Relaxed surfaces of Zn3Tl2S4 (C222)

Miller indices refer to the conventional cell with roughly a = 5.5 Å, b = 13.0 Å, c = 5.5 Å. A slab's termination, or an adsorbate's site, needn't be the most stable one. Unless it was free, the lattice is the bulk crystal's, which may come from another functional.

A (010) slab (8 S, 4 Tl and 6 Zn atoms), relaxed in r2SCAN:
18
Lattice="5.6112 0 0 0 5.6172 0 0 0 27.7724" pbc="T T F"
Tl 4.171 1.351 7.756
S 1.446 1.384 9.259
S 4.184 4.276 9.261
Zn 2.744 2.844 10.58
Zn 0.02 5.574 10.599
Zn 2.782 5.605 10.594
S 4.165 1.388 11.866
S 1.442 4.256 11.972
Tl 1.439 1.408 13.883
Tl 4.172 4.217 13.889
S 4.17 1.447 15.8
S 1.447 4.197 15.906
Zn 2.868 0.035 17.193
Zn 2.83 2.797 17.178
Zn 5.591 2.765 17.173
S 1.427 1.468 18.512
S 4.166 4.192 18.514
Tl 1.441 4.159 20.016

A (010) slab (12 S, 6 Tl and 9 Zn atoms), relaxed in r2SCAN with the first 11 atoms held:
27
Lattice="5.6112 0 0 0 5.6172 0 0 0 34.4585" pbc="T T F"
Tl 1.442 1.404 13.886
Tl 4.169 4.213 13.886
S 4.167 1.442 15.884
S 1.444 4.175 15.884
Zn 2.806 0 17.229
Zn 0 2.809 17.229
Zn 2.806 2.809 17.229
S 1.444 1.442 18.574
S 4.167 4.175 18.574
Tl 4.169 1.404 20.572
Tl 1.442 4.213 20.572
Tl 4.171 1.355 7.757
S 1.445 1.383 9.26
S 4.183 4.275 9.262
Zn 2.742 2.842 10.582
Zn 0.019 5.572 10.601
Zn 2.781 5.605 10.596
S 4.164 1.387 11.87
S 1.44 4.255 11.973
S 4.171 4.255 22.486
S 1.447 1.387 22.588
Zn 2.869 2.842 23.877
Zn 2.831 5.605 23.862
Zn 5.592 5.572 23.857
S 4.167 1.383 25.198
S 1.428 4.275 25.196
Tl 1.44 1.355 26.702
